Relaxed point defects in HfGe2O6 (Pbcn)

Each is one defect in a periodic cell, named by the atoms that it adds and removes. Nearby atoms may have rearranged, and its site needn't be the most stable one. Unless it was free, the lattice is the bulk crystal's, which may come from another functional.

One interstitial Ge atom (Ge33Hf16O96, charge +3, atomic moments summing to 0.9 μB), loosely relaxed in r2SCAN:
145
Lattice="0 -10.4756 0 0 -5.2378 9.8947 -13.6885 0 0" pbc="T T T"
O -8.12 -4.825 0.05
O -8.081 -10.099 0.124
O -12.462 -7.481 0.098
O -12.491 -2.215 0.086
O -5.694 -8.299 0.342
O -1.168 -5.673 0.365
O -5.654 -3.03 0.382
O -1.208 -0.392 0.422
O -10.138 -5.867 0.705
O -10.42 -8.515 0.785
O -10.418 -3.256 0.794
O -10.146 -0.645 0.766
Ge -4.532 -9.604 0.886
Ge -2.356 -6.983 0.886
Ge -4.504 -4.367 0.906
Ge -2.368 -1.739 0.919
Hf -6.82 -6.736 1.234
Hf -0.022 -4.091 1.231
Hf -6.845 -1.457 1.246
Hf -0.046 -9.31 1.276
Ge -11.358 -6.951 1.529
Ge -9.162 -9.602 1.58
Ge -9.157 -4.37 1.56
Ge -11.378 -1.717 1.595
O -3.588 -11.121 1.711
O -3.278 -8.515 1.676
O -3.571 -5.885 1.696
O -3.265 -3.27 1.703
O -7.968 -8.317 2.134
O -12.554 -5.679 2.105
O -7.975 -3.077 2.114
O -12.564 -10.921 2.217
O -5.622 -10.093 2.341
O -1.241 -7.483 2.321
O -5.605 -4.85 2.345
O -1.239 -2.224 2.359
O -8.083 -10.851 2.586
O -12.482 -8.202 2.582
O -8.053 -5.611 2.566
O -12.484 -2.988 2.574
O -5.692 -7.389 2.812
O -1.136 -4.758 2.817
O -5.724 -2.141 2.828
O -1.103 -9.99 2.9
O -10.14 -9.827 3.248
O -10.35 -7.188 3.164
O -10.114 -4.602 3.217
O -10.426 -1.978 3.237
Ge -2.369 -8.702 3.326
Ge -4.527 -11.336 3.366
Ge -4.515 -6.086 3.352
Ge -2.341 -3.481 3.365
Hf -0.041 -11.671 3.703
Hf -6.805 -8.963 3.688
Hf -0.002 -6.341 3.683
Hf -6.846 -3.742 3.684
Ge -11.325 -8.605 3.944
Ge -9.17 -11.372 4.007
Ge -9.123 -6.105 4.035
Ge -11.372 -3.525 4
O -3.282 -12.433 4.168
O -3.561 -9.81 4.164
O -3.29 -7.19 4.159
O -3.554 -4.58 4.173
O -8.012 -12.651 4.613
O -7.965 -7.41 4.633
O -12.568 -4.775 4.614
O -5.599 -10.848 4.828
O -1.229 -8.139 4.753
O -5.591 -5.602 4.804
O -1.235 -2.976 4.815
O -12.452 -9.893 4.872
O -8.031 -10.154 5.025
O -12.334 -7.361 4.98
O -12.45 -12.765 5.059
O -8.032 -4.883 5.061
O -1.163 -10.942 5.295
O -5.685 -8.307 5.292
O -1.154 -5.683 5.28
O -5.701 -3.078 5.271
O -10.302 -8.601 5.703
O -10.067 -5.935 5.721
O -10.359 -3.389 5.664
Ge -2.369 -12.251 5.837
O -10.241 -11.226 5.76
Ge -4.513 -9.611 5.829
Ge -2.365 -6.938 5.815
Ge -4.516 -4.361 5.819
Hf -6.812 -12.016 6.162
Hf -0.411 -9.286 6.158
Hf -6.76 -6.682 6.179
Hf -0.065 -4.133 6.167
Ge -11.317 -12.581 6.55
Ge -11.379 -9.923 6.463
Ge -8.815 -9.518 6.518
Ge -11.385 -6.883 6.513
Ge -9.108 -4.431 6.537
O -3.281 -13.746 6.639
O -3.565 -11.125 6.648
O -3.192 -8.544 6.598
O -3.568 -5.876 6.645
O -7.972 -13.577 7.085
O -12.523 -11.145 7.102
O -7.834 -8.234 7.148
O -12.655 -5.795 7.129
O -1.219 -12.719 7.285
O -5.607 -10.082 7.296
O -12.358 -8.526 7.276
O -1.201 -7.502 7.276
O -5.615 -4.855 7.271
O -12.438 -13.661 7.54
O -8.058 -10.885 7.533
O -8.046 -5.635 7.559
O -5.698 -12.637 7.766
O -1.185 -10.019 7.823
O -5.633 -7.379 7.769
O -1.193 -4.772 7.779
O -10.243 -9.841 8.045
O -10.398 -12.524 8.205
O -10.461 -7.234 8.178
O -10.138 -4.645 8.184
Ge -2.356 -13.927 8.309
Ge -4.533 -11.327 8.302
Ge -4.509 -6.059 8.315
Ge -2.368 -8.683 8.351
Hf -6.831 -14.236 8.668
Hf -0.072 -11.636 8.736
Hf -6.735 -8.952 8.738
Hf -0.136 -6.286 8.744
Ge -9.147 -11.406 8.991
Ge -9.172 -6.121 9.01
O -3.58 -15.026 9.119
Ge -11.354 -14.038 9.056
O -3.276 -12.404 9.11
O -3.59 -9.786 9.125
Ge -11.358 -8.685 9.094
O -3.255 -7.15 9.115
O -12.593 -9.991 9.516
O -12.597 -15.265 9.618
O -7.958 -12.647 9.559
O -7.968 -7.392 9.567
O -1.224 -13.425 9.748
O -5.628 -10.81 9.764
O -1.236 -8.174 9.773
O -5.624 -5.584 9.759

O in place of one Hf atom (Ge32Hf15O97, charge -2), loosely relaxed in r2SCAN:
144
Lattice="0 -10.4756 0 0 -5.2378 9.8947 -13.6885 0 0" pbc="T T T"
O -12.334 -7.358 0.003
O -8.053 -10.102 0.147
O -8.07 -4.871 0.134
O -12.457 -2.27 0.177
O -5.716 -8.313 0.336
O -5.707 -3.083 0.344
O -1.148 -5.622 0.363
O -1.202 -0.467 0.496
O -10.415 -8.536 0.801
O -10.104 -5.922 0.804
O -10.399 -3.296 0.788
O -10.065 -0.691 0.799
Ge -4.518 -9.601 0.872
Ge -2.273 -6.99 0.873
Ge -4.524 -4.4 0.871
Ge -2.417 -1.842 0.932
Hf -6.851 -6.73 1.235
Hf -13.669 -4.084 1.243
Hf -6.851 -1.489 1.238
O -0.922 -9.791 1.368
Ge -9.184 -9.618 1.603
Ge -11.418 -7.039 1.576
Ge -9.174 -4.403 1.597
Ge -11.324 -1.769 1.615
O -3.599 -11.15 1.697
O -3.298 -8.505 1.677
O -3.588 -5.907 1.671
O -3.306 -3.307 1.719
O -7.977 -8.322 2.134
O -12.543 -5.666 2.101
O -7.973 -3.095 2.128
O -12.404 -11.002 2.253
O -5.618 -10.09 2.34
O -5.62 -4.86 2.344
O -1.363 -7.358 2.447
O -1.245 -2.255 2.359
O -8.058 -10.847 2.623
O -8.051 -5.616 2.62
O -12.436 -3.035 2.635
O -1.236 -10.101 2.749
O -12.492 -8.101 2.681
O -5.717 -7.388 2.815
O -1.107 -4.756 2.82
O -5.718 -2.149 2.816
O -10.102 -9.816 3.277
Ge -2.374 -8.645 3.334
O -10.378 -7.199 3.266
O -10.1 -4.598 3.269
O -10.34 -2.019 3.268
Ge -4.523 -11.336 3.361
Ge -4.517 -6.095 3.351
Ge -2.298 -3.502 3.382
Hf -13.565 -11.633 3.665
Hf -6.85 -8.99 3.712
Hf -13.646 -6.403 3.664
Hf -6.849 -3.752 3.717
Ge -11.394 -8.709 4.026
Ge -9.175 -11.343 4.077
O -3.572 -9.808 4.147
Ge -9.169 -6.115 4.076
Ge -11.338 -3.508 4.084
O -3.283 -12.441 4.159
O -3.343 -7.207 4.216
O -3.565 -4.583 4.165
O -7.966 -12.633 4.61
O -12.546 -10.008 4.62
O -7.965 -7.4 4.615
O -12.528 -4.796 4.618
O -5.617 -10.844 4.815
O -1.26 -8.28 4.808
O -5.617 -5.603 4.819
O -1.231 -3.018 4.829
O -12.425 -12.728 5.074
O -8.064 -10.108 5.094
O -12.484 -7.507 5.123
O -8.067 -4.874 5.092
O -1.129 -10.92 5.206
O -5.713 -8.323 5.288
O -1.127 -5.727 5.267
O -5.702 -3.08 5.282
O -10.115 -11.142 5.737
O -10.41 -8.521 5.731
O -10.386 -3.288 5.732
Ge -2.297 -12.203 5.795
Ge -4.503 -9.601 5.822
Ge -2.305 -6.995 5.839
O -10.108 -5.913 5.752
Ge -4.502 -4.364 5.833
Hf -6.849 -11.958 6.187
Hf -13.681 -9.352 6.186
Hf -6.836 -6.726 6.186
Hf -0.005 -4.13 6.179
Ge -9.182 -9.614 6.545
Ge -11.365 -7.015 6.541
O -3.275 -13.735 6.633
Ge -11.358 -12.244 6.567
O -3.565 -11.122 6.611
O -3.288 -8.499 6.647
O -3.56 -5.886 6.643
Ge -9.173 -4.381 6.558
O -12.561 -5.716 7.049
O -7.963 -13.563 7.072
O -12.565 -10.963 7.088
O -7.98 -8.32 7.085
O -1.208 -12.698 7.224
O -5.614 -10.088 7.281
O -1.223 -7.468 7.297
O -5.607 -4.847 7.293
O -12.437 -13.513 7.522
O -8.068 -10.843 7.563
O -12.444 -8.236 7.564
O -8.052 -5.613 7.563
O -5.719 -12.616 7.753
O -1.151 -10.004 7.755
O -5.704 -7.38 7.764
O -1.133 -4.754 7.796
O -10.354 -12.463 8.161
O -10.121 -9.817 8.215
O -10.41 -7.194 8.221
O -10.088 -4.568 8.222
Ge -2.311 -13.895 8.304
Ge -4.519 -11.319 8.283
Ge -2.302 -8.689 8.299
Ge -4.506 -6.079 8.3
Hf -6.85 -14.219 8.658
Hf -0.028 -11.622 8.7
Hf -6.848 -8.985 8.663
Hf -13.578 -6.225 8.739
Ge -9.192 -11.351 9.018
Ge -11.371 -8.724 9.023
Ge -9.172 -6.092 9.018
O -3.555 -15.03 9.115
Ge -11.415 -13.991 9.058
O -3.325 -12.404 9.099
O -3.573 -9.784 9.101
O -3.291 -7.179 9.126
O -12.464 -15.347 9.504
O -12.575 -9.987 9.548
O -1.21 -13.269 9.638
O -7.977 -12.635 9.552
O -7.97 -7.394 9.55
O -5.634 -10.838 9.747
O -1.251 -8.171 9.792
O -5.61 -5.606 9.763

O in place of one Hf atom (Ge32Hf15O97, charge -4), loosely relaxed in r2SCAN:
144
Lattice="0 -10.4756 0 0 -5.2378 9.8947 -13.6885 0 0" pbc="T T T"
O -8.074 -4.853 0.142
O -1.593 -0.5 0.148
O -8.04 -10.09 0.15
O -13.291 -9.9 0.205
O -12.478 -2.242 0.157
O -5.726 -8.323 0.352
O -1.149 -5.665 0.392
O -5.731 -3.099 0.359
O -10.349 -8.483 0.807
O -10.113 -5.901 0.804
O -10.387 -3.281 0.76
O -9.983 -0.726 0.841
Ge -4.514 -9.622 0.88
Ge -2.287 -7.025 0.908
Ge -4.527 -4.406 0.881
Ge -2.427 -1.819 0.885
Hf -6.848 -6.732 1.249
Hf -0.007 -4.075 1.244
Hf -6.855 -1.485 1.245
Ge -9.175 -9.618 1.615
Ge -11.419 -7.033 1.591
Ge -9.19 -4.39 1.605
Ge -11.317 -1.782 1.612
O -3.676 -11.185 1.701
O -3.296 -8.53 1.681
O -3.6 -5.922 1.681
O -3.325 -3.304 1.729
O -7.969 -8.32 2.142
O -12.562 -5.685 2.099
O -7.982 -3.09 2.135
O -12.306 -10.984 2.289
O -5.649 -10.088 2.341
O -5.626 -4.874 2.349
O -1.238 -2.255 2.322
O -1.38 -7.339 2.485
O -8.044 -10.835 2.648
O -8.06 -5.609 2.62
O -12.387 -3.079 2.556
O -12.473 -8.107 2.687
O -1.236 -10.063 2.834
O -5.718 -7.393 2.828
O -1.114 -4.742 2.831
O -5.736 -2.151 2.831
O -10.083 -9.792 3.294
Ge -2.283 -8.742 3.324
O -10.369 -7.185 3.263
O -10.109 -4.584 3.274
O -10.32 -2.026 3.269
Ge -4.528 -11.33 3.367
Ge -4.497 -6.117 3.369
Ge -2.301 -3.479 3.377
Hf -0.032 -11.385 3.544
Hf -6.856 -8.994 3.719
Hf -13.658 -6.403 3.67
Hf -6.841 -3.751 3.711
Ge -9.184 -11.337 4.084
Ge -11.387 -8.684 4.054
Ge -9.182 -6.099 4.081
Ge -11.379 -3.471 4.065
O -3.285 -12.428 4.162
O -3.61 -9.8 4.155
O -3.339 -7.225 4.232
O -3.573 -4.577 4.164
O -7.971 -12.627 4.622
O -7.974 -7.386 4.616
O -12.532 -4.787 4.604
O -12.545 -9.96 4.661
O -5.639 -10.852 4.818
O -5.622 -5.604 4.814
O -1.25 -8.264 4.857
O -1.276 -3.034 4.857
O -12.465 -12.71 5.037
O -8.07 -10.106 5.109
O -12.464 -7.45 5.11
O -8.068 -4.861 5.084
O -1.121 -10.928 5.325
O -5.73 -8.329 5.298
O -1.134 -5.728 5.267
O -5.709 -3.082 5.286
O -10.132 -11.126 5.736
O -10.391 -8.482 5.722
O -10.394 -3.27 5.724
Ge -2.298 -12.219 5.823
Ge -4.51 -9.61 5.819
Ge -2.306 -7.003 5.844
O -10.116 -5.89 5.763
Ge -4.503 -4.367 5.835
Hf -6.856 -11.954 6.192
Hf -0.023 -9.358 6.224
Hf -6.841 -6.72 6.184
Hf -13.684 -4.127 6.17
Ge -11.41 -12.231 6.508
Ge -9.202 -9.594 6.544
Ge -9.166 -4.366 6.539
O -3.305 -13.728 6.649
O -3.587 -11.14 6.619
O -3.301 -8.524 6.647
Ge -11.414 -6.965 6.569
O -3.577 -5.9 6.643
O -7.951 -13.561 7.07
O -12.575 -10.978 7.12
O -7.991 -8.317 7.089
O -12.619 -5.704 7.087
O -1.229 -12.7 7.272
O -5.626 -10.099 7.284
O -1.26 -7.47 7.343
O -5.636 -4.874 7.27
O -12.418 -13.517 7.528
O -12.399 -8.295 7.508
O -8.073 -10.832 7.565
O -8.042 -5.622 7.554
O -1.178 -4.717 7.72
O -5.728 -12.626 7.761
O -1.167 -10.024 7.792
O -5.737 -7.393 7.757
O -10.33 -12.424 8.131
O -10.12 -9.797 8.222
O -10.417 -7.164 8.226
O -10.009 -4.522 8.209
Ge -2.329 -13.918 8.335
Ge -4.524 -11.334 8.295
Ge -2.335 -8.707 8.313
Ge -4.519 -6.107 8.299
Hf -6.836 -14.227 8.661
Hf -0.055 -11.64 8.723
Hf -6.851 -8.986 8.658
Hf -0.062 -6.134 8.887
Ge -11.266 -13.853 9.002
Ge -9.179 -11.316 9.028
Ge -11.4 -8.703 9.014
Ge -9.157 -6.087 9.017
O -3.659 -15.012 9.065
O -3.349 -12.426 9.119
O -3.59 -9.838 9.114
O -3.436 -7.314 9.114
O -11.988 -15.434 9.504
O -7.961 -7.389 9.547
O -7.977 -12.62 9.554
O -12.584 -9.977 9.556
O -1.246 -13.301 9.687
O -5.653 -10.849 9.755
O -1.303 -8.291 9.811
O -5.642 -5.616 9.754
O -12.3 -12.591 9.887

O in place of one Hf atom (Ge32Hf15O97, charge -1, atomic moments summing to 0.9 μB), loosely relaxed in r2SCAN:
144
Lattice="0 -10.4756 0 0 -5.2378 9.8947 -13.6885 0 0" pbc="T T T"
O -12.338 -7.36 0.006
O -8.058 -10.103 0.145
O -8.07 -4.87 0.132
O -12.475 -2.263 0.192
O -5.714 -8.311 0.336
O -5.703 -3.081 0.343
O -1.144 -5.626 0.356
O -1.275 -0.356 0.464
O -10.42 -8.539 0.804
O -10.105 -5.92 0.804
O -10.409 -3.301 0.786
O -10.073 -0.692 0.798
Ge -4.524 -9.604 0.869
Ge -2.275 -6.986 0.869
Ge -4.527 -4.402 0.868
Ge -2.426 -1.854 0.932
Hf -6.852 -6.731 1.233
Hf -13.667 -4.086 1.238
Hf -6.856 -1.49 1.236
O -0.64 -9.984 1.46
Ge -9.18 -9.613 1.602
Ge -11.416 -7.035 1.576
Ge -9.17 -4.406 1.595
Ge -11.311 -1.791 1.597
O -3.601 -11.16 1.694
O -3.273 -8.527 1.662
O -3.59 -5.911 1.669
O -3.298 -3.312 1.719
O -7.978 -8.318 2.134
O -12.541 -5.658 2.102
O -7.985 -3.089 2.129
O -12.392 -10.956 2.251
O -5.614 -10.088 2.341
O -5.621 -4.854 2.342
O -1.229 -2.225 2.344
O -1.366 -7.347 2.449
O -8.063 -10.843 2.621
O -8.053 -5.613 2.62
O -12.447 -3.004 2.645
O -1.234 -10.125 2.731
O -12.498 -8.099 2.679
O -5.712 -7.387 2.812
O -1.106 -4.742 2.817
O -5.721 -2.148 2.815
O -10.113 -9.813 3.272
Ge -2.399 -8.604 3.335
O -10.387 -7.191 3.268
Ge -4.527 -6.084 3.349
O -10.101 -4.585 3.266
O -10.381 -1.983 3.272
Ge -4.525 -11.338 3.358
Ge -2.304 -3.5 3.379
Hf -13.593 -11.674 3.742
Hf -6.849 -8.983 3.71
Hf -13.646 -6.398 3.664
Hf -6.855 -3.746 3.717
Ge -11.396 -8.703 4.024
Ge -9.173 -11.331 4.079
O -3.552 -9.81 4.137
Ge -9.167 -6.113 4.075
Ge -11.339 -3.512 4.087
O -3.277 -12.442 4.156
O -3.351 -7.198 4.217
O -3.564 -4.58 4.166
O -7.975 -12.629 4.608
O -12.561 -10.026 4.594
O -7.966 -7.398 4.615
O -12.534 -4.791 4.618
O -5.607 -10.84 4.814
O -1.263 -8.285 4.801
O -5.621 -5.597 4.816
O -1.213 -2.995 4.81
O -12.432 -12.735 5.095
O -8.065 -10.104 5.091
O -12.492 -7.519 5.127
O -8.073 -4.87 5.09
O -1.133 -10.938 5.213
O -5.708 -8.32 5.285
O -1.131 -5.723 5.266
O -5.703 -3.075 5.28
O -10.119 -11.14 5.737
O -10.421 -8.528 5.731
O -10.112 -5.91 5.748
O -10.391 -3.283 5.731
Ge -2.317 -12.218 5.81
Ge -4.502 -9.599 5.82
Ge -2.31 -6.991 5.841
Ge -4.509 -4.363 5.832
Hf -6.849 -11.959 6.186
Hf -13.678 -9.349 6.19
Hf -6.838 -6.726 6.187
Hf -0.008 -4.13 6.184
Ge -9.18 -9.614 6.545
Ge -11.356 -7.019 6.536
O -3.267 -13.743 6.631
Ge -11.348 -12.245 6.581
O -3.562 -11.12 6.613
O -3.286 -8.498 6.646
O -3.562 -5.885 6.642
Ge -9.174 -4.378 6.558
O -12.558 -5.717 7.04
O -7.966 -13.56 7.072
O -12.565 -10.961 7.083
O -7.982 -8.319 7.084
O -1.205 -12.714 7.231
O -5.611 -10.089 7.279
O -1.217 -7.473 7.287
O -5.611 -4.847 7.29
O -12.438 -13.517 7.532
O -8.069 -10.842 7.562
O -12.456 -8.221 7.574
O -8.057 -5.612 7.561
O -1.147 -10.002 7.749
O -5.716 -12.618 7.752
O -5.703 -7.381 7.763
O -1.133 -4.769 7.8
O -10.356 -12.467 8.169
O -10.124 -9.818 8.212
O -10.418 -7.195 8.224
O -10.097 -4.572 8.222
Ge -2.309 -13.905 8.318
Ge -4.52 -11.32 8.284
Ge -2.301 -8.692 8.295
Ge -4.513 -6.077 8.297
Hf -6.852 -14.216 8.658
Hf -0.022 -11.63 8.7
Hf -6.847 -8.984 8.66
Hf -13.574 -6.247 8.699
Ge -9.19 -11.352 9.018
Ge -11.37 -8.728 9.016
Ge -9.171 -6.092 9.015
O -3.567 -15.027 9.108
Ge -11.419 -14.001 9.067
O -3.313 -12.4 9.096
O -3.571 -9.779 9.103
O -3.273 -7.162 9.123
O -12.469 -15.367 9.514
O -12.575 -9.986 9.543
O -7.975 -7.394 9.549
O -7.977 -12.635 9.552
O -1.213 -13.308 9.674
O -5.632 -10.838 9.745
O -1.244 -8.157 9.787
O -5.614 -5.607 9.762

O in place of one Hf atom (Ge32Hf15O97, charge -3, atomic moments summing to 0.9 μB), loosely relaxed in r2SCAN:
144
Lattice="0 -10.4756 0 0 -5.2378 9.8947 -13.6885 0 0" pbc="T T T"
O -8.066 -10.084 0.139
O -8.073 -4.845 0.141
O -12.469 -2.208 0.146
O -1.517 -0.531 0.142
O -5.722 -8.325 0.349
O -1.151 -5.669 0.384
O -5.724 -3.102 0.355
O -13.123 -9.899 0.556
O -10.387 -8.5 0.797
O -10.115 -5.9 0.805
O -10.383 -3.273 0.763
O -10.078 -0.674 0.789
Ge -4.514 -9.621 0.879
Ge -2.276 -7.037 0.909
Ge -4.527 -4.415 0.88
Ge -2.425 -1.823 0.883
Hf -6.844 -6.733 1.25
Hf -0.016 -4.083 1.249
Hf -6.843 -1.492 1.245
Ge -9.183 -9.617 1.608
Ge -11.427 -7.02 1.595
Ge -9.183 -4.391 1.609
Ge -11.311 -1.803 1.617
O -3.654 -11.179 1.696
O -3.289 -8.533 1.681
O -3.591 -5.927 1.681
O -3.313 -3.31 1.715
O -7.977 -8.323 2.139
O -12.569 -5.679 2.107
O -7.979 -3.092 2.138
O -12.325 -10.997 2.276
O -5.645 -10.096 2.341
O -5.622 -4.874 2.35
O -1.232 -2.266 2.309
O -1.371 -7.346 2.484
O -8.068 -10.852 2.617
O -8.057 -5.611 2.618
O -12.386 -3.086 2.555
O -12.481 -8.094 2.694
O -1.224 -10.071 2.833
O -5.713 -7.397 2.826
O -1.12 -4.748 2.837
O -5.724 -2.156 2.831
O -10.098 -9.793 3.282
Ge -2.279 -8.746 3.323
O -10.369 -7.184 3.262
O -10.109 -4.584 3.271
O -10.327 -2.018 3.262
Ge -4.523 -11.33 3.366
Ge -4.497 -6.114 3.365
Ge -2.306 -3.482 3.379
Hf -0.052 -11.409 3.565
Hf -6.848 -8.987 3.717
Hf -13.66 -6.407 3.677
Hf -6.838 -3.753 3.716
Ge -11.39 -8.682 4.05
Ge -9.179 -11.334 4.076
Ge -9.177 -6.098 4.08
Ge -11.375 -3.476 4.064
O -3.277 -12.428 4.161
O -3.6 -9.802 4.154
O -3.333 -7.223 4.224
O -3.572 -4.577 4.167
O -7.97 -12.623 4.618
O -12.545 -9.973 4.644
O -7.973 -7.387 4.617
O -12.529 -4.788 4.615
O -5.633 -10.852 4.819
O -5.618 -5.603 4.815
O -1.265 -3.027 4.848
O -1.254 -8.262 4.861
O -12.466 -12.715 5.031
O -8.073 -10.098 5.094
O -12.473 -7.464 5.121
O -8.069 -4.862 5.088
O -1.122 -10.933 5.327
O -5.724 -8.326 5.3
O -1.131 -5.72 5.287
O -5.704 -3.081 5.291
O -10.129 -11.119 5.727
O -10.406 -8.488 5.728
O -10.392 -3.263 5.717
Ge -2.299 -12.228 5.829
Ge -4.509 -9.613 5.82
Ge -2.316 -6.998 5.831
O -10.122 -5.888 5.756
Ge -4.503 -4.369 5.838
Hf -6.852 -11.957 6.192
Hf -0.01 -9.363 6.204
Hf -6.843 -6.715 6.185
Hf -13.676 -4.126 6.176
Ge -11.409 -12.217 6.487
Ge -9.196 -9.59 6.539
Ge -9.178 -4.366 6.54
O -3.582 -11.144 6.624
O -3.295 -8.521 6.647
Ge -11.408 -6.969 6.563
O -3.57 -5.898 6.649
O -3.285 -13.747 6.653
O -7.968 -13.559 7.077
O -12.567 -10.959 7.111
O -7.992 -8.31 7.088
O -12.612 -5.712 7.093
O -1.219 -12.711 7.27
O -5.617 -10.101 7.287
O -5.634 -4.871 7.277
O -1.265 -7.454 7.35
O -12.401 -13.493 7.514
O -12.437 -8.265 7.536
O -8.069 -10.823 7.561
O -8.065 -5.612 7.558
O -5.726 -12.632 7.762
O -1.165 -10.016 7.776
O -5.735 -7.389 7.76
O -1.116 -4.723 7.776
O -10.322 -12.401 8.127
O -10.121 -9.79 8.217
O -10.421 -7.168 8.218
O -10.076 -4.536 8.206
Ge -2.312 -13.925 8.344
Ge -4.52 -11.346 8.299
Ge -2.351 -8.725 8.306
Ge -4.52 -6.104 8.301
Hf -6.842 -14.226 8.661
Hf -0.055 -11.625 8.715
Hf -6.847 -8.982 8.654
Hf -0.126 -6.294 8.801
Ge -11.247 -13.799 8.987
Ge -9.168 -11.299 9.029
Ge -11.394 -8.698 9.013
Ge -9.168 -6.089 9.019
O -3.625 -15.033 9.08
O -3.328 -12.436 9.118
O -3.586 -9.847 9.115
O -3.42 -7.307 9.116
O -12.273 -15.314 9.41
O -7.982 -12.616 9.557
O -12.579 -9.965 9.56
O -7.973 -7.385 9.557
O -1.209 -13.327 9.694
O -5.647 -10.857 9.757
O -1.277 -8.278 9.774
O -5.64 -5.612 9.755
O -12.309 -12.576 9.887

O in place of one Hf atom (Ge32Hf15O97, charge +1, atomic moments summing to 2.6 μB), loosely relaxed in r2SCAN:
144
Lattice="0 -10.4756 0 0 -5.2378 9.8947 -13.6885 0 0" pbc="T T T"
O -12.337 -7.36 0.007
O -8.06 -10.104 0.141
O -8.067 -4.871 0.137
O -12.478 -2.227 0.219
O -5.714 -8.311 0.337
O -1.143 -5.614 0.349
O -5.695 -3.08 0.344
O -1.209 -0.376 0.479
O -10.429 -8.546 0.8
O -10.107 -5.922 0.804
O -10.399 -3.322 0.784
O -10.078 -0.698 0.791
Ge -4.533 -9.598 0.874
Ge -2.286 -6.968 0.872
Ge -4.543 -4.411 0.872
Ge -2.457 -1.878 0.937
Hf -6.853 -6.739 1.234
Hf -6.853 -1.498 1.24
Hf -13.666 -4.086 1.253
O -0.752 -9.875 1.377
Ge -9.172 -9.62 1.594
Ge -11.415 -7.026 1.585
Ge -9.154 -4.426 1.608
Ge -11.232 -1.85 1.613
O -3.579 -11.151 1.699
O -3.281 -8.515 1.665
O -3.593 -5.904 1.677
O -3.291 -3.332 1.72
O -7.988 -8.324 2.14
O -12.546 -5.655 2.121
O -7.99 -3.094 2.136
O -12.422 -10.981 2.159
O -5.607 -10.091 2.345
O -5.628 -4.851 2.346
O -1.223 -2.225 2.334
O -1.378 -7.326 2.456
O -8.073 -10.846 2.617
O -1.224 -10.086 2.634
O -8.056 -5.626 2.624
O -12.499 -8.093 2.687
O -12.436 -3.002 2.655
O -5.711 -7.389 2.816
O -1.107 -4.737 2.832
O -5.712 -2.151 2.817
O -10.174 -9.851 3.231
Ge -2.437 -8.56 3.346
O -10.388 -7.2 3.276
O -10.111 -4.603 3.267
O -10.369 -2.003 3.282
Ge -4.526 -11.338 3.361
Ge -4.548 -6.072 3.353
Ge -2.317 -3.507 3.388
Hf -6.843 -8.98 3.712
Hf -13.66 -6.392 3.681
Hf -6.855 -3.74 3.725
Hf -13.612 -11.721 3.776
Ge -11.383 -8.689 4.027
Ge -9.164 -11.336 4.077
O -3.537 -9.809 4.138
Ge -9.162 -6.119 4.08
Ge -11.328 -3.532 4.108
O -3.27 -12.442 4.156
O -3.363 -7.176 4.228
O -3.565 -4.581 4.178
O -12.581 -10.043 4.521
O -7.97 -12.625 4.613
O -7.97 -7.403 4.622
O -12.537 -4.789 4.664
O -5.598 -10.839 4.819
O -1.269 -8.271 4.795
O -5.625 -5.592 4.825
O -1.197 -2.982 4.802
O -12.432 -12.736 5.096
O -8.079 -10.092 5.074
O -8.08 -4.869 5.086
O -1.142 -10.941 5.195
O -12.506 -7.517 5.16
O -5.701 -8.318 5.288
O -1.122 -5.715 5.305
O -5.695 -3.069 5.287
O -10.124 -11.134 5.727
O -10.44 -8.543 5.736
O -10.386 -3.278 5.735
Ge -2.335 -12.224 5.816
Ge -4.507 -9.601 5.825
Ge -2.331 -6.978 5.839
O -10.122 -5.909 5.753
Ge -4.517 -4.362 5.841
Hf -6.841 -11.963 6.191
Hf -13.674 -9.354 6.165
Hf -6.837 -6.731 6.189
Hf -0.031 -4.108 6.209
Ge -9.169 -9.616 6.542
O -3.253 -13.749 6.635
Ge -11.343 -12.231 6.559
O -3.554 -11.118 6.622
O -3.282 -8.495 6.644
Ge -11.332 -7.025 6.555
Ge -9.163 -4.378 6.553
O -3.56 -5.88 6.655
O -7.966 -13.559 7.073
O -12.564 -10.942 7.058
O -7.984 -8.318 7.083
O -12.531 -5.705 7.139
O -1.193 -12.728 7.225
O -5.606 -10.09 7.284
O -1.221 -7.476 7.28
O -5.605 -4.845 7.303
O -12.426 -13.495 7.528
O -8.069 -10.842 7.558
O -12.485 -8.202 7.604
O -8.058 -5.616 7.558
O -1.144 -9.993 7.731
O -5.71 -12.625 7.756
O -5.698 -7.385 7.767
O -1.128 -4.793 7.834
O -10.351 -12.446 8.17
O -10.127 -9.823 8.206
O -10.41 -7.206 8.225
O -10.09 -4.565 8.217
Ge -2.318 -13.908 8.325
Ge -4.526 -11.327 8.289
Ge -2.33 -8.716 8.286
Ge -4.52 -6.077 8.305
Hf -13.682 -6.405 8.648
Hf -6.854 -14.215 8.658
Hf -0.02 -11.616 8.692
Hf -6.841 -8.98 8.66
Ge -11.324 -13.899 9.023
Ge -9.167 -11.334 9.024
Ge -11.355 -8.731 9.014
Ge -9.156 -6.098 9.014
O -3.544 -15.041 9.13
O -3.307 -12.402 9.098
O -3.569 -9.79 9.11
O -3.265 -7.167 9.12
O -12.416 -15.377 9.366
O -12.572 -9.971 9.547
O -7.986 -12.639 9.556
O -7.973 -7.401 9.552
O -1.212 -13.3 9.679
O -5.632 -10.843 9.748
O -1.224 -8.125 9.758
O -5.606 -5.61 9.773
